Relaxed point defects in BaCd4Al12Se6Te3S12 (Fmm2)

Each is one defect in a periodic cell, named by the atoms that it adds and removes. Nearby atoms may have rearranged, and its site needn't be the most stable one. Unless it was free, the lattice is the bulk crystal's, which may come from another functional.

One Cd vacancy (Al24Ba2Cd7S24Se12Te6), relaxed in r2SCAN:
75
Lattice="0 0 -10.9133 -11.5783 0 5.4567 0 15.7245 10.9133" pbc="T T T"
Ba -0.079 0 -10.096
S -1.81 1.993 -8.133
Te -8.069 0 -5.482
Te -0.158 0 -5.264
Se -3.824 3.822 -5.306
Al -5.75 3.972 -3.852
Al -1.902 3.923 -3.776
Cd -6.259 0 -3.448
S -9.732 1.958 -2.669
S -1.811 5.869 -2.686
S -1.811 9.856 -2.686
S -1.912 2.075 -2.569
S -5.738 5.764 -2.531
S -5.738 2.189 -2.442
Al -11.566 2.083 -1.385
Al -3.737 2.125 -1.358
Al -7.676 5.734 -1.41
Se -11.567 4.02 0.134
Te -7.888 7.862 0.1
Te -3.708 0 0.163
Se -7.69 3.852 0.157
Se -3.824 4.037 0.175
Se -3.824 11.687 0.175
Ba -11.569 7.862 0.833
Cd -9.029 0 0.937
Cd -2.642 7.862 1.127
Cd -6.395 0 1.162
Cd -5.273 7.862 1.212
Al -9.635 3.98 1.625
Al -5.76 3.932 1.659
Al -1.899 3.909 1.668
Al -5.76 11.793 1.659
Al -1.899 11.815 1.668
S -9.717 5.885 2.773
S -9.717 9.84 2.773
S -1.81 13.731 2.781
S -9.616 2.13 2.864
S -5.765 2.077 2.91
S -5.784 5.759 2.945
S -1.917 5.765 2.91
S -5.784 9.966 2.945
S -1.917 9.959 2.91
S -5.765 13.648 2.91
Al -7.701 2.184 3.998
Al -11.555 5.692 4.007
Al -11.555 10.033 4.007
Al -7.701 13.541 3.998
Al -3.843 5.731 4.057
Al -3.843 9.993 4.057
Te -11.561 7.862 5.526
Se -11.55 3.837 5.608
Se -7.708 4.011 5.627
Te -3.647 7.862 5.573
Se -7.708 11.714 5.627
Se -11.55 11.887 5.608
Se -3.824 11.903 5.608
Cd -8.907 7.862 6.582
Cd -6.275 7.862 6.64
Al -9.636 3.88 7.13
Al -9.636 11.845 7.13
Al -5.75 11.753 7.061
Al -1.902 11.802 7.137
S -9.732 13.767 8.244
S -1.912 13.649 8.345
S -9.603 5.743 8.357
S -9.603 9.981 8.357
S -5.738 9.961 8.383
S -5.738 13.535 8.471
Al -7.676 9.991 9.503
Al -11.566 13.642 9.528
Al -3.737 13.6 9.555
Se -11.567 11.705 11.047
Se -7.69 11.873 11.071
Al -9.635 11.745 12.538
S -9.616 13.595 13.778
